Relaxed point defects in HfO2 (Pbcn)

Each is one defect in a periodic cell, named by the atoms that it adds and removes. Nearby atoms may have rearranged, and its site needn't be the most stable one. Unless it was free, the lattice is the bulk crystal's, which may come from another functional.

O in place of one Hf atom (Hf31O65, charge -3, atomic moments summing to 0.9 μB), loosely relaxed in r2SCAN:
96
Lattice="9.8072 -5.7415 0 9.8072 5.7415 0 0 -5.7415 10.4457" pbc="T T T"
O 18.371 -0.732 0.277
O 13.364 -3.508 0.429
O 3.864 -0.644 0.436
O 13.629 -0.633 0.43
O 8.432 2.192 0.439
O 13.37 2.225 0.418
O 8.737 -0.727 0.455
O 8.15 -3.759 0.711
Hf 2.443 -1.824 1.314
Hf 17.181 -1.842 1.319
Hf 4.9 1.031 1.317
Hf 9.814 1.011 1.327
Hf 14.693 0.984 1.304
Hf 12.221 -1.924 1.358
Hf 7.275 -1.792 1.386
O 6.198 -3.455 2.21
O 10.928 -0.575 2.197
O 15.804 -0.62 2.206
O 6.253 2.225 2.223
O 11.174 2.228 2.18
O 11.202 -3.311 2.328
O 1.236 -0.694 2.305
O 5.997 -0.585 2.255
O 13.625 -5.105 3.033
O 18.291 -2.295 3.013
O 3.576 -2.248 3.036
O 13.43 -2.229 3.05
O 8.693 0.597 3.016
O 13.614 0.638 3.047
O 8.405 -2.213 3.051
O 8.533 -5.238 3.235
Hf 9.798 -6.636 3.802
Hf 7.36 -3.884 3.904
Hf 12.218 -3.878 3.878
Hf 9.845 -1.062 3.885
Hf 14.725 -0.989 3.938
Hf 7.373 1.859 3.921
Hf 12.245 1.897 3.915
Hf 4.877 -1.004 3.968
O 5.982 -5.089 4.837
O 1.349 -2.254 4.818
O 16.096 -2.227 4.813
O 5.995 0.646 4.833
O 10.908 0.616 4.766
O 10.907 -5.101 4.853
O 6.226 -2.206 4.862
O 11.169 -2.242 4.854
O 3.545 -3.508 5.639
O 8.713 -0.652 5.575
O 8.755 -6.41 5.74
O 13.59 -6.361 5.654
O 8.45 -3.5 5.653
O 13.377 -3.498 5.661
O 18.252 -3.538 5.655
O 13.62 -0.633 5.668
Hf 7.391 -7.618 6.535
Hf 12.219 -7.617 6.518
Hf 4.903 -4.719 6.544
Hf 9.79 -4.748 6.541
Hf 14.697 -4.732 6.55
Hf 12.274 -1.889 6.55
Hf 7.384 -1.845 6.549
Hf 9.835 0.952 6.504
O 10.882 -0.676 7.335
O 6.022 -6.383 7.422
O 1.341 -3.51 7.406
O 6.265 -3.504 7.426
O 11.177 -3.529 7.438
O 5.998 -0.633 7.436
O 10.922 -6.367 7.45
O 16.067 -3.522 7.46
O 8.646 0.557 8.143
O 13.399 -7.99 8.189
O 8.469 -2.275 8.237
O 8.456 -7.988 8.268
O 3.849 -5.114 8.272
O 8.712 -5.126 8.292
O 13.594 -5.118 8.26
O 13.372 -2.241 8.288
Hf 17.193 -3.948 9.123
Hf 7.37 -3.844 9.145
Hf 9.825 -6.754 9.153
Hf 14.688 -6.768 9.158
Hf 4.942 -6.748 9.151
Hf 2.451 -3.879 9.153
Hf 12.253 -3.878 9.168
Hf 9.826 -0.937 9.237
O 1.226 -5.209 9.813
O 6.315 -7.976 10.044
O 11.283 -7.899 9.965
O 10.883 -5.104 10.041
O 15.775 -5.111 10.005
O 6.037 -5.129 10.061
O 6.218 -2.276 10.05
O 11.154 -2.273 10.055
O 9.211 -9.322 10.32

O in place of one Hf atom (Hf31O65, charge -5, atomic moments summing to 0.9 μB), loosely relaxed in r2SCAN:
96
Lattice="9.8072 -5.7415 0 9.8072 5.7415 0 0 -5.7415 10.4457" pbc="T T T"
O 18.376 -0.639 0.274
O 13.425 -3.498 0.417
O 3.863 -0.65 0.428
O 13.691 -0.622 0.446
O 13.406 2.207 0.405
O 8.488 2.289 0.433
O 8.621 -0.456 0.479
O 7.127 -4.018 1.262
Hf 7.419 -1.952 1.263
Hf 2.447 -1.837 1.301
Hf 17.222 -1.8 1.306
Hf 4.955 0.996 1.309
Hf 9.825 1.035 1.3
Hf 14.87 1.044 1.252
Hf 12.271 -1.929 1.362
O 6.097 -0.567 2.177
O 10.929 -0.603 2.181
O 15.831 -0.6 2.204
O 6.288 2.246 2.162
O 11.206 2.222 2.184
O 11.274 -3.358 2.307
O 1.243 -0.711 2.3
O 5.849 -3.176 2.576
O 13.681 -5.124 3.023
O 18.313 -2.289 2.995
O 8.443 -2.226 3.045
O 8.761 0.625 3.045
O 13.648 0.655 3.01
O 3.519 -2.212 3.053
O 13.457 -2.238 3.065
O 8.586 -5.246 3.295
Hf 9.829 -6.666 3.82
Hf 7.405 -3.879 3.904
Hf 12.253 -3.926 3.871
Hf 4.991 -1.086 3.856
Hf 9.864 -1.044 3.889
Hf 14.715 -0.953 3.916
Hf 7.37 1.842 3.869
Hf 12.278 1.885 3.908
O 16.074 -2.252 4.728
O 6.016 -5.097 4.842
O 1.351 -2.283 4.836
O 11.187 -2.257 4.829
O 6.029 0.609 4.785
O 10.934 0.609 4.779
O 10.955 -5.146 4.892
O 6.281 -2.216 4.927
O 13.646 -6.413 5.585
O 18.247 -3.571 5.592
O 3.571 -3.515 5.628
O 8.739 -0.662 5.599
O 8.753 -6.449 5.711
O 8.466 -3.553 5.669
O 13.391 -3.527 5.658
O 13.614 -0.638 5.654
Hf 7.336 -7.64 6.468
Hf 12.234 -7.579 6.519
Hf 14.737 -4.784 6.518
Hf 4.926 -4.707 6.54
Hf 12.265 -1.92 6.542
Hf 9.837 0.988 6.518
Hf 9.796 -4.856 6.595
Hf 7.431 -1.879 6.575
O 10.873 -0.695 7.328
O 5.991 -6.399 7.383
O 11.18 -3.572 7.432
O 16.08 -3.551 7.417
O 1.381 -3.531 7.401
O 6.017 -0.677 7.405
O 10.874 -6.458 7.501
O 6.299 -3.525 7.452
O 8.459 -8.011 8.057
O 13.42 -7.996 8.168
O 13.567 -5.16 8.197
O 3.84 -5.093 8.239
O 18.526 -5.102 8.212
O 8.692 -5.18 8.321
O 8.509 -2.275 8.266
O 13.342 -2.249 8.283
Hf 4.894 -6.73 9.116
Hf 14.709 -6.772 9.159
Hf 2.462 -3.861 9.169
Hf 7.414 -3.864 9.169
Hf 12.253 -3.939 9.172
Hf 17.252 -3.828 9.207
Hf 9.855 -0.9 9.25
Hf 9.674 -6.95 9.297
O 1.304 -5.24 9.825
O 15.742 -5.107 9.844
O 6.231 -7.939 9.983
O 11.32 -7.915 9.998
O 10.894 -5.153 10.049
O 6.006 -5.089 9.998
O 6.264 -2.249 10.047
O 11.149 -2.308 10.053
O 8.773 -8.592 10.371

O in place of one Hf atom (Hf31O65, charge +3, atomic moments summing to 2.5 μB), loosely relaxed in r2SCAN:
96
Lattice="9.8072 -5.7415 0 9.8072 5.7415 0 0 -5.7415 10.4457" pbc="T T T"
O 13.626 -0.56 0.35
O 18.5 -0.748 0.446
O 3.793 -0.612 0.384
O 8.714 -0.618 0.395
O 8.442 2.217 0.403
O 13.424 2.244 0.372
O 13.277 -3.462 0.471
O 8.959 -3.387 0.652
Hf 12.271 -1.693 1.203
O 9.826 -4.121 1.343
Hf 2.54 -1.947 1.258
Hf 17.164 -1.877 1.328
Hf 4.861 1.047 1.312
Hf 9.799 1.017 1.308
Hf 14.771 1.012 1.314
Hf 7.338 -1.693 1.417
O 10.724 -3.384 2.028
O 6.348 -3.474 2.122
O 15.761 -0.653 2.182
O 1.178 -0.639 2.207
O 5.956 -0.576 2.24
O 10.903 -0.605 2.225
O 6.207 2.233 2.241
O 11.173 2.24 2.191
O 13.519 -5.138 3.001
O 3.567 -2.277 3.013
O 13.214 -2.271 2.959
O 18.28 -2.328 3.037
O 8.658 0.567 3.001
O 13.602 0.6 2.987
O 8.444 -2.239 3.065
O 8.502 -5.317 3.182
Hf 9.807 -6.819 3.906
Hf 7.288 -3.839 3.932
Hf 9.812 -0.983 3.949
Hf 14.666 -1.049 3.885
Hf 7.344 1.833 3.923
Hf 12.262 1.825 3.913
Hf 12.276 -3.876 3.994
Hf 4.849 -1.005 3.951
O 10.871 -5.122 4.736
O 5.967 -5.14 4.766
O 1.368 -2.267 4.804
O 11.146 -2.274 4.798
O 16.045 -2.252 4.821
O 6.213 -2.244 4.811
O 5.965 0.616 4.803
O 10.895 0.627 4.837
O 8.718 -6.387 5.603
O 13.585 -6.345 5.645
O 3.56 -3.507 5.626
O 8.433 -3.503 5.621
O 13.35 -3.514 5.606
O 13.592 -0.646 5.616
O 18.241 -3.529 5.668
O 8.705 -0.619 5.683
Hf 7.366 -7.606 6.504
Hf 12.25 -7.613 6.503
Hf 4.908 -4.755 6.507
Hf 14.713 -4.753 6.522
Hf 9.805 -4.72 6.498
Hf 7.349 -1.896 6.531
Hf 12.246 -1.854 6.549
Hf 9.818 1.008 6.568
O 6.017 -6.394 7.423
O 10.899 -6.368 7.38
O 1.397 -3.509 7.421
O 6.24 -3.513 7.414
O 11.181 -3.523 7.402
O 16.078 -3.52 7.449
O 10.841 -0.683 7.409
O 6.043 -0.595 7.412
O 13.405 -7.961 8.226
O 8.71 -5.113 8.214
O 13.639 -5.115 8.234
O 8.423 -2.271 8.238
O 13.377 -2.243 8.233
O 8.463 -8.003 8.261
O 3.861 -5.126 8.262
O 18.626 -5.065 8.396
Hf 4.951 -6.767 9.149
Hf 9.8 -6.714 9.106
Hf 14.785 -6.734 9.12
Hf 7.337 -3.903 9.144
Hf 12.278 -3.908 9.118
Hf 17.132 -3.863 9.073
Hf 2.582 -3.792 9.09
Hf 9.713 -1.092 9.251
O 1.218 -5.229 9.81
O 11.174 -7.969 9.989
O 15.862 -5.114 10.033
O 6.232 -2.278 10.049
O 11.184 -2.269 10.032
O 6.406 -8.001 10.093
O 6.002 -5.142 10.076
O 10.938 -5.137 10.051

Hf in place of one O atom (Hf33O63, charge +2), loosely relaxed in r2SCAN:
96
Lattice="9.8072 -5.7415 0 9.8072 5.7415 0 0 -5.7415 10.4457" pbc="T T T"
O 18.489 -0.698 0.342
O 8.456 -3.51 0.393
O 13.608 -0.66 0.441
O 3.834 -0.649 0.383
O 8.756 -0.627 0.412
O 8.447 2.246 0.369
O 13.353 2.236 0.383
O 13.339 -3.517 0.45
Hf 9.799 -4.863 1.081
Hf 4.948 0.985 1.232
Hf 9.85 1.065 1.211
Hf 2.465 -1.856 1.275
Hf 7.4 -1.855 1.279
Hf 17.117 -1.875 1.279
Hf 14.683 1.003 1.288
Hf 12.255 -1.886 1.356
O 6.243 -3.465 2.152
O 1.085 -0.633 2.161
O 6.071 -0.625 2.183
O 10.928 -0.591 2.207
O 15.822 -0.596 2.212
O 6.242 2.254 2.175
O 11.169 2.265 2.205
O 3.852 0.521 2.903
O 8.694 -5.09 2.989
O 3.583 -2.252 2.993
O 13.402 -2.311 3.046
O 18.237 -2.215 2.995
O 13.613 0.627 3.025
O 8.715 0.765 2.962
O 8.517 -2.133 3.086
Hf 9.942 -3.549 3.72
Hf 9.808 -6.822 3.876
Hf 7.184 -3.895 3.888
Hf 4.937 -1.011 3.872
Hf 14.709 -0.988 3.925
Hf 7.314 1.918 3.913
Hf 12.311 1.922 3.906
Hf 12.653 -3.96 4.024
Hf 9.802 -0.618 3.952
O 5.986 -5.155 4.843
O 10.923 -5.029 4.78
O 6.245 -2.263 4.802
O 1.394 -2.184 4.801
O 16.063 -2.228 4.807
O 11.115 -2.13 4.767
O 5.993 0.64 4.784
O 10.913 0.782 4.885
O 13.565 -6.266 5.548
O 8.532 -3.546 5.529
O 8.743 -6.377 5.606
O 18.26 -3.467 5.615
O 3.584 -3.44 5.636
O 13.572 -0.583 5.615
O 8.673 -0.546 5.658
O 13.438 -3.408 5.79
Hf 7.371 -7.582 6.525
Hf 12.303 -7.574 6.522
Hf 7.366 -1.864 6.503
Hf 12.23 -1.82 6.506
Hf 9.792 -4.803 6.629
Hf 14.77 -4.751 6.555
Hf 4.882 -4.734 6.55
Hf 9.776 1.106 6.634
O 5.993 -6.375 7.399
O 10.924 -6.366 7.43
O 6.292 -3.516 7.365
O 11.132 -3.478 7.394
O 16.077 -3.483 7.424
O 6.014 -0.656 7.405
O 10.875 -0.589 7.394
O 1.365 -3.435 7.453
O 8.495 -8.026 8.217
O 13.378 -7.982 8.246
O 13.625 -5.13 8.235
O 8.471 -2.303 8.177
O 8.683 -5.182 8.266
O 3.817 -5.113 8.254
O 18.503 -5.136 8.291
O 13.303 -2.206 8.259
Hf 4.909 -6.786 9.113
Hf 2.493 -3.868 9.143
Hf 7.342 -3.893 9.111
Hf 12.273 -3.872 9.096
Hf 17.143 -3.879 9.143
Hf 9.817 -1.096 9.066
Hf 9.834 -6.817 9.163
Hf 14.705 -6.749 9.153
O 1.163 -5.187 9.942
O 6.295 -7.97 10.022
O 6.019 -5.142 9.985
O 10.925 -5.134 9.978
O 15.797 -5.125 10.031
O 6.234 -2.276 10.003
O 11.132 -2.294 10.041
O 11.155 -8.04 10.105

Hf in place of one O atom (Hf33O63, charge +4), loosely relaxed in r2SCAN:
96
Lattice="9.8072 -5.7415 0 9.8072 5.7415 0 0 -5.7415 10.4457" pbc="T T T"
O 8.452 2.293 0.348
O 8.483 -3.507 0.425
O 13.627 -0.657 0.432
O 3.843 -0.648 0.382
O 8.763 -0.613 0.417
O 18.517 -0.649 0.379
O 13.356 2.239 0.368
O 13.337 -3.515 0.468
Hf 9.826 -4.87 1.104
Hf 4.974 0.991 1.205
Hf 9.863 1.11 1.163
Hf 2.472 -1.852 1.269
Hf 17.106 -1.855 1.285
Hf 7.409 -1.84 1.266
Hf 12.292 -1.843 1.341
Hf 14.671 1.001 1.275
O 6.227 -3.462 2.16
O 1.096 -0.61 2.186
O 6.099 -0.614 2.181
O 10.942 -0.564 2.193
O 6.23 2.292 2.172
O 11.174 2.279 2.206
O 15.852 -0.548 2.28
O 3.881 0.485 2.876
O 8.704 0.814 2.915
O 8.751 -4.956 3.045
O 13.36 -2.374 3.05
O 3.606 -2.261 2.976
O 18.226 -2.16 3.002
O 13.599 0.598 3.018
O 8.589 -2.138 3.052
Hf 9.821 -6.81 3.901
Hf 7.019 -4.023 3.875
Hf 9.866 -3.405 3.881
Hf 4.974 -1.035 3.853
Hf 14.65 -1.043 3.94
Hf 9.817 -0.472 3.912
Hf 7.302 1.947 3.912
Hf 12.335 1.944 3.897
Hf 12.651 -4.08 3.982
O 11.078 -2.11 4.741
O 10.897 -4.97 4.785
O 6.288 -2.322 4.758
O 1.409 -2.162 4.804
O 16.04 -2.24 4.827
O 6 0.629 4.772
O 5.919 -5.218 4.885
O 10.929 0.82 4.902
O 13.544 -6.232 5.488
O 8.522 -3.598 5.472
O 8.739 -6.374 5.614
O 18.257 -3.47 5.61
O 3.603 -3.425 5.634
O 8.69 -0.556 5.625
O 13.534 -0.596 5.621
O 13.421 -3.426 5.69
Hf 7.364 -7.592 6.544
Hf 12.321 -7.572 6.522
Hf 14.772 -4.733 6.542
Hf 7.367 -1.857 6.482
Hf 12.232 -1.832 6.544
Hf 4.846 -4.743 6.601
Hf 9.782 -4.851 6.692
Hf 9.77 1.12 6.655
O 6.29 -3.518 7.347
O 5.98 -6.384 7.407
O 10.918 -6.382 7.437
O 11.133 -3.493 7.382
O 16.078 -3.494 7.441
O 6.004 -0.662 7.365
O 10.87 -0.604 7.395
O 1.368 -3.43 7.468
O 8.485 -2.32 8.131
O 8.505 -8.052 8.221
O 13.628 -5.145 8.208
O 13.318 -2.235 8.231
O 13.381 -7.996 8.255
O 8.671 -5.206 8.297
O 18.496 -5.16 8.297
O 3.793 -5.142 8.28
Hf 4.916 -6.812 9.123
Hf 14.721 -6.751 9.123
Hf 7.334 -3.882 9.101
Hf 12.28 -3.889 9.087
Hf 9.81 -1.112 9.066
Hf 9.837 -6.851 9.186
Hf 2.49 -3.87 9.158
Hf 17.155 -3.889 9.16
O 6.308 -7.985 10.035
O 1.151 -5.196 9.961
O 6.029 -5.152 9.971
O 10.942 -5.156 9.963
O 15.808 -5.142 10.04
O 6.24 -2.267 9.998
O 11.132 -2.309 10.041
O 11.143 -8.067 10.161

Hf in place of one O atom (Hf33O63, charge +6), loosely relaxed in r2SCAN:
96
Lattice="9.8072 -5.7415 0 9.8072 5.7415 0 0 -5.7415 10.4457" pbc="T T T"
O 18.404 -0.69 0.262
O 8.37 2.374 0.257
O 8.521 -3.469 0.438
O 3.842 -0.653 0.366
O 13.621 -0.635 0.39
O 13.349 2.253 0.387
O 13.281 -3.568 0.518
O 8.834 -0.559 0.479
Hf 9.656 -5.035 1.005
Hf 9.769 1.319 1.053
Hf 4.965 0.942 1.238
Hf 12.438 -1.922 1.322
Hf 16.986 -1.872 1.264
Hf 2.486 -1.847 1.259
Hf 7.447 -1.813 1.288
Hf 14.654 1.008 1.283
O 6.216 -3.475 2.15
O 1.084 -0.554 2.143
O 6.098 -0.61 2.194
O 11.166 2.234 2.221
O 6.235 2.269 2.167
O 15.77 -0.586 2.26
O 10.771 -1.802 2.504
O 18.239 -2.142 2.928
O 3.832 0.414 2.856
O 8.798 0.809 2.863
O 8.84 -4.879 2.991
O 3.625 -2.303 2.952
O 13.442 0.466 2.954
O 13.345 -2.555 3.145
O 8.362 -2.184 3.164
Hf 9.934 -3.278 3.82
Hf 4.978 -1.064 3.827
Hf 9.819 -6.789 3.874
Hf 7.066 -3.957 3.858
Hf 12.342 1.946 3.901
Hf 7.341 1.968 3.902
Hf 14.622 -1.082 3.96
Hf 9.803 -0.489 3.951
Hf 12.868 -4.286 4.3
O 10.961 -4.878 4.623
O 5.957 0.689 4.736
O 5.885 -5.181 4.803
O 6.236 -2.324 4.795
O 16.094 -2.215 4.809
O 1.414 -2.122 4.786
O 10.931 0.809 4.874
O 11.006 -2.128 5.009
O 13.486 -6.081 5.426
O 8.602 -3.513 5.403
O 8.775 -6.288 5.58
O 3.608 -3.362 5.62
O 18.294 -3.412 5.583
O 13.529 -0.564 5.618
O 8.662 -0.487 5.573
O 13.562 -3.351 5.856
Hf 7.375 -1.85 6.447
Hf 7.417 -7.529 6.539
Hf 12.305 -7.545 6.531
Hf 4.841 -4.728 6.545
Hf 14.908 -4.697 6.608
Hf 12.255 -1.785 6.604
Hf 9.777 -4.766 6.712
Hf 9.767 1.161 6.656
O 6.297 -3.502 7.283
O 6.013 -6.336 7.392
O 10.934 -6.306 7.43
O 1.372 -3.387 7.447
O 6.032 -0.654 7.354
O 10.88 -0.54 7.405
O 11.142 -3.459 7.45
O 16.138 -3.418 7.464
O 8.488 -2.347 8.071
O 8.552 -8.011 8.223
O 13.377 -7.983 8.246
O 13.657 -5.124 8.19
O 8.691 -5.165 8.3
O 3.809 -5.118 8.257
O 18.492 -5.148 8.275
O 13.295 -2.207 8.33
Hf 7.255 -3.887 9.033
Hf 9.818 -1.16 8.992
Hf 4.949 -6.795 9.113
Hf 14.711 -6.725 9.098
Hf 2.467 -3.884 9.129
Hf 12.311 -3.906 9.107
Hf 9.887 -6.823 9.217
Hf 17.177 -3.846 9.179
O 1.119 -5.209 9.949
O 6.344 -7.953 10.048
O 6.027 -5.151 9.993
O 10.976 -5.16 10.049
O 15.81 -5.115 10.045
O 6.165 -2.295 9.97
O 11.215 -8.042 10.148
O 11.036 -2.372 10.116

Hf in place of one O atom (Hf33O63, charge -2), loosely relaxed in r2SCAN:
96
Lattice="9.8072 -5.7415 0 9.8072 5.7415 0 0 -5.7415 10.4457" pbc="T T T"
O 18.507 -0.735 0.298
O 13.407 -3.519 0.372
O 3.821 -0.661 0.396
O 8.689 -0.605 0.395
O 13.673 -0.621 0.403
O 8.471 2.216 0.432
O 13.408 2.208 0.354
O 8.599 -3.447 0.587
Hf 10.017 -5.006 1.175
Hf 2.544 -1.968 1.275
Hf 17.181 -1.867 1.297
Hf 7.328 -1.846 1.294
Hf 14.716 0.941 1.288
Hf 4.929 0.997 1.3
Hf 9.835 0.963 1.289
Hf 12.255 -2.047 1.351
O 1.119 -0.861 2.138
O 10.753 -0.812 2.148
O 6.252 -3.496 2.16
O 5.971 -0.608 2.183
O 15.86 -0.612 2.221
O 11.247 2.12 2.17
O 6.285 2.239 2.185
Hf 9.956 -2.941 2.606
O 8.781 -4.935 3.029
O 3.594 -2.27 3.03
O 13.541 -2.297 3.025
O 3.786 0.567 2.951
O 13.621 0.623 3.039
O 8.714 0.77 3.032
O 18.242 -2.133 3.061
O 8.101 -1.958 3.241
Hf 12.293 -3.88 3.809
Hf 9.857 -6.609 3.915
Hf 7.289 -3.818 3.919
Hf 4.908 -0.978 3.917
Hf 14.719 -0.989 3.934
Hf 12.28 1.882 3.941
Hf 7.344 1.969 3.936
Hf 9.675 -0.762 4.053
O 11.04 -2.308 4.711
O 6.004 -5.099 4.839
O 1.372 -2.205 4.771
O 6.008 0.667 4.784
O 10.962 -5.161 4.933
O 6.112 -2.28 4.911
O 16.064 -2.221 4.872
O 10.929 0.688 4.879
O 13.633 -6.328 5.631
O 8.411 -3.489 5.646
O 13.589 -0.605 5.629
O 8.707 -6.372 5.653
O 3.543 -3.477 5.654
O 13.368 -3.486 5.695
O 18.27 -3.48 5.661
O 8.624 -0.567 5.781
Hf 12.224 -1.914 6.41
Hf 12.259 -7.54 6.503
Hf 4.894 -4.712 6.532
Hf 9.785 -4.719 6.52
Hf 14.749 -4.696 6.541
Hf 7.382 -7.6 6.582
Hf 7.298 -1.891 6.555
Hf 9.797 1.062 6.618
O 10.877 -0.655 7.33
O 5.997 -6.377 7.413
O 10.913 -6.337 7.431
O 1.375 -3.454 7.395
O 11.117 -3.472 7.43
O 6.006 -0.615 7.428
O 6.243 -3.526 7.47
O 16.127 -3.522 7.49
O 13.415 -7.971 8.176
O 3.826 -5.104 8.247
O 8.694 -5.132 8.243
O 13.637 -5.109 8.238
O 8.442 -2.293 8.234
O 13.322 -2.223 8.209
O 8.505 -8.003 8.271
O 18.561 -5.101 8.32
Hf 4.877 -6.765 9.108
Hf 9.851 -6.74 9.143
Hf 12.271 -3.885 9.087
Hf 2.475 -3.835 9.12
Hf 9.855 -1.103 9.058
Hf 14.714 -6.755 9.154
Hf 7.365 -3.913 9.165
Hf 17.251 -3.855 9.252
O 1.203 -5.218 9.838
O 11.278 -7.894 9.879
O 6.266 -7.981 10.009
O 6.009 -5.148 10.027
O 10.911 -5.09 10.008
O 15.881 -5.122 10.043
O 6.258 -2.269 10.036
O 11.187 -2.289 10.022

Hf in place of one O atom (Hf33O63, charge -4, atomic moments summing to 1.5 μB), loosely relaxed in r2SCAN:
96
Lattice="9.8072 -5.7415 0 9.8072 5.7415 0 0 -5.7415 10.4457" pbc="T T T"
O 13.738 -3.309 0.098
O 18.538 -0.698 0.301
O 13.422 2.204 0.345
O 3.78 -0.613 0.41
O 8.655 -0.613 0.409
O 13.65 -0.613 0.419
O 8.487 2.204 0.473
O 8.563 -3.446 0.557
Hf 10.152 -4.958 1.114
Hf 12.281 -2.254 1.305
Hf 2.554 -1.994 1.261
Hf 7.258 -1.837 1.263
Hf 17.238 -1.844 1.323
Hf 9.855 0.906 1.325
Hf 14.699 0.907 1.289
Hf 4.806 1.066 1.33
O 1.101 -0.912 2.054
O 6.213 -3.48 2.17
O 10.709 -0.871 2.164
O 5.954 -0.594 2.164
O 15.861 -0.615 2.227
O 11.268 2.091 2.154
O 6.258 2.264 2.194
Hf 9.933 -2.974 2.648
O 8.71 -4.912 3.004
O 3.604 -2.272 3.015
O 13.476 -2.237 3.117
O 18.258 -2.104 3.078
O 3.842 0.524 3.078
O 13.636 0.65 3.064
O 8.715 0.779 3.056
O 8.097 -1.944 3.177
Hf 12.311 -3.907 3.797
Hf 9.923 -6.435 3.852
Hf 7.246 -3.815 3.921
Hf 4.935 -0.998 3.912
Hf 14.712 -0.972 3.944
Hf 12.264 1.9 3.946
Hf 7.353 1.996 3.931
Hf 9.676 -0.782 4.058
O 11.035 -2.324 4.73
O 1.388 -2.167 4.715
O 6.042 0.658 4.8
O 5.999 -5.084 4.863
O 6.143 -2.29 4.936
O 16.068 -2.203 4.877
O 10.926 0.687 4.87
O 11.017 -5.156 5.036
O 13.661 -6.362 5.642
O 8.709 -6.349 5.646
O 3.536 -3.476 5.644
O 8.411 -3.492 5.629
O 13.399 -3.502 5.722
O 18.266 -3.483 5.677
O 13.588 -0.604 5.653
O 8.601 -0.583 5.775
Hf 12.233 -1.937 6.408
Hf 12.215 -7.525 6.478
Hf 14.762 -4.739 6.549
Hf 7.399 -7.586 6.572
Hf 4.864 -4.698 6.556
Hf 9.755 -4.718 6.552
Hf 7.306 -1.897 6.593
Hf 9.804 1.044 6.62
O 10.85 -0.696 7.292
O 5.996 -6.381 7.42
O 10.882 -6.337 7.446
O 11.13 -3.488 7.438
O 1.348 -3.441 7.372
O 6.237 -3.534 7.5
O 16.125 -3.537 7.481
O 6.003 -0.649 7.473
O 13.394 -7.954 8.103
O 3.822 -5.116 8.244
O 8.475 -2.334 8.218
O 13.323 -2.228 8.228
O 8.483 -8.007 8.279
O 8.667 -5.134 8.261
O 13.636 -5.141 8.252
O 18.528 -5.12 8.303
Hf 4.855 -6.721 9.111
Hf 12.279 -3.908 9.089
Hf 9.862 -1.121 9.07
Hf 14.672 -6.846 9.197
Hf 9.818 -6.733 9.158
Hf 7.35 -3.914 9.222
Hf 17.223 -3.888 9.248
Hf 2.458 -3.788 9.176
O 1.201 -5.265 9.703
O 11.283 -7.822 9.831
O 6.23 -7.989 9.992
O 10.888 -5.075 10.008
O 15.857 -5.138 10.047
O 11.2 -2.307 10.009
O 6.366 -2.217 10.019
O 6.002 -5.144 10.053

Hf in place of one O atom (Hf33O63, charge +3, atomic moments summing to 0.9 μB), loosely relaxed in r2SCAN:
96
Lattice="9.8072 -5.7415 0 9.8072 5.7415 0 0 -5.7415 10.4457" pbc="T T T"
O 8.464 -3.511 0.407
O 3.837 -0.651 0.38
O 13.618 -0.657 0.438
O 18.496 -0.677 0.358
O 8.759 -0.622 0.41
O 13.356 2.238 0.379
O 8.449 2.262 0.359
O 13.34 -3.516 0.459
Hf 9.809 -4.868 1.086
Hf 4.965 0.982 1.212
Hf 9.855 1.08 1.192
Hf 2.466 -1.855 1.273
Hf 7.412 -1.852 1.276
Hf 12.276 -1.863 1.347
Hf 17.109 -1.871 1.279
Hf 14.681 1.002 1.284
O 6.244 -3.47 2.173
O 1.082 -0.622 2.172
O 6.086 -0.625 2.181
O 10.93 -0.589 2.206
O 15.828 -0.586 2.237
O 6.236 2.265 2.172
O 11.17 2.269 2.207
O 3.87 0.492 2.88
O 8.705 0.781 2.943
O 8.713 -5.033 3.036
O 3.593 -2.259 2.986
O 18.23 -2.192 2.995
O 13.607 0.614 3.023
O 13.388 -2.343 3.053
O 8.555 -2.141 3.075
Hf 9.948 -3.494 3.733
Hf 9.809 -6.822 3.891
Hf 7.103 -3.951 3.908
Hf 4.955 -1.024 3.863
Hf 14.68 -1.012 3.931
Hf 9.801 -0.554 3.946
Hf 7.307 1.933 3.913
Hf 12.319 1.93 3.905
Hf 12.688 -4.026 4.008
O 10.915 -5.001 4.771
O 6.268 -2.285 4.786
O 1.401 -2.174 4.804
O 16.053 -2.229 4.814
O 11.069 -2.115 4.769
O 5.99 0.64 4.775
O 5.951 -5.179 4.863
O 10.915 0.799 4.895
O 13.561 -6.254 5.523
O 8.536 -3.561 5.481
O 8.742 -6.373 5.611
O 18.26 -3.462 5.611
O 3.591 -3.434 5.637
O 13.551 -0.589 5.619
O 8.671 -0.535 5.651
O 13.429 -3.414 5.753
Hf 7.369 -7.584 6.533
Hf 12.311 -7.569 6.523
Hf 7.374 -1.857 6.497
Hf 12.222 -1.822 6.522
Hf 9.785 -4.808 6.641
Hf 4.857 -4.739 6.581
Hf 14.773 -4.744 6.552
Hf 9.769 1.119 6.648
O 5.985 -6.379 7.402
O 10.922 -6.363 7.426
O 6.294 -3.52 7.351
O 11.131 -3.481 7.392
O 16.076 -3.484 7.432
O 6.012 -0.658 7.389
O 10.871 -0.59 7.397
O 1.365 -3.427 7.462
O 8.499 -8.037 8.218
O 13.627 -5.135 8.225
O 8.481 -2.313 8.156
O 13.306 -2.218 8.244
O 13.38 -7.987 8.25
O 8.682 -5.188 8.268
O 3.804 -5.126 8.271
O 18.498 -5.144 8.297
Hf 4.911 -6.804 9.117
Hf 14.715 -6.749 9.14
Hf 7.341 -3.892 9.102
Hf 12.275 -3.878 9.094
Hf 9.814 -1.101 9.067
Hf 9.837 -6.826 9.164
Hf 2.491 -3.866 9.151
Hf 17.147 -3.882 9.152
O 1.156 -5.189 9.949
O 6.299 -7.98 10.035
O 6.025 -5.15 9.973
O 10.933 -5.143 9.974
O 15.802 -5.132 10.037
O 6.237 -2.277 9.997
O 11.132 -2.298 10.042
O 11.152 -8.046 10.13
